Relaxed crystal structures

Rb2Sn2O3 (I213), relaxed in r2SCAN+rVV10:
{"group": "I2_13", "cell": {"a": 8.573}, "sites": [["Rb", "8a", 0.2476, 0.2476, 0.2476], ["Sn", "8a", 0.0116, 0.0116, 0.0116], ["O", "12b", 0.994, 0, 0.25]]}

KNaSn2O3 (P213), relaxed in r2SCAN+rVV10:
{"group": "P2_13", "cell": {"a": 8.007}, "sites": [["Na", "4a", 0.2368, 0.2368, 0.2368], ["K", "4a", 0.7409, 0.7409, 0.7409], ["Sn", "4a", 0.9866, 0.9866, 0.9866], ["Sn", "4a", 0.5042, 0.5042, 0.5042], ["O", "12b", 0.9627, -0.0303, 0.243]]}

K2Sn2O3 (R-3m), relaxed in r2SCAN+rVV10:
{"group": "R-3m", "cell": {"a": 5.976, "c": 14.086}, "sites": [["K", "3a", 0, 0, 0], ["K", "3b", 0, 0, 0.5], ["Sn", "6c", 0, 0, 0.2568], ["O", "9e", 0.5, 0, 0]]}

Cs2Sn2Te3 (I213), relaxed in r2SCAN+rVV10:
{"group": "I2_13", "cell": {"a": 11.466}, "sites": [["Cs", "8a", 0.2159, 0.2159, 0.2159], ["Sn", "8a", 0.0042, 0.0042, 0.0042], ["Te", "12b", 0.9447, 0, 0.25]]}

K2Sn2O3 (R32), relaxed in r2SCAN+rVV10:
{"group": "R32", "cell": {"a": 5.972, "c": 14.091}, "sites": [["K", "3a", 0, 0, 0], ["K", "3b", 0, 0, 0.5], ["Sn", "6c", 0, 0, 0.2571], ["O", "9d", 0.4754, 0, 0]]}

K2Sn2O3 (Pmmn), relaxed in r2SCAN+rVV10:
{"group": "Pmmn", "origin": 2, "cell": {"a": 5.93, "b": 8.35, "c": 5.764}, "sites": [["K", "2a", 0.25, 0.25, 0.7735], ["K", "2b", 0.25, 0.75, 0.7706], ["Sn", "4e", 0.25, 0.0071, 0.2452], ["O", "4c", 0, 0, 0], ["O", "2a", 0.25, 0.25, 0.2899]]}

K2Sn2O3 (C2/m), relaxed in r2SCAN+rVV10:
{"group": "C2/m", "cell": {"a": 11.564, "b": 8.312, "c": 8.32, "beta": 134.42}, "sites": [["K", "4i", 0.2312, 0, 0.2425], ["K", "4i", 0.2504, 0, 0.7401], ["Sn", "8j", 0.9979, 0.2456, 0.7522], ["O", "4g", 0, 0.2629, 0], ["O", "4i", 0.0196, 0, 0.76], ["O", "4f", 0.25, 0.25, 0.5]]}
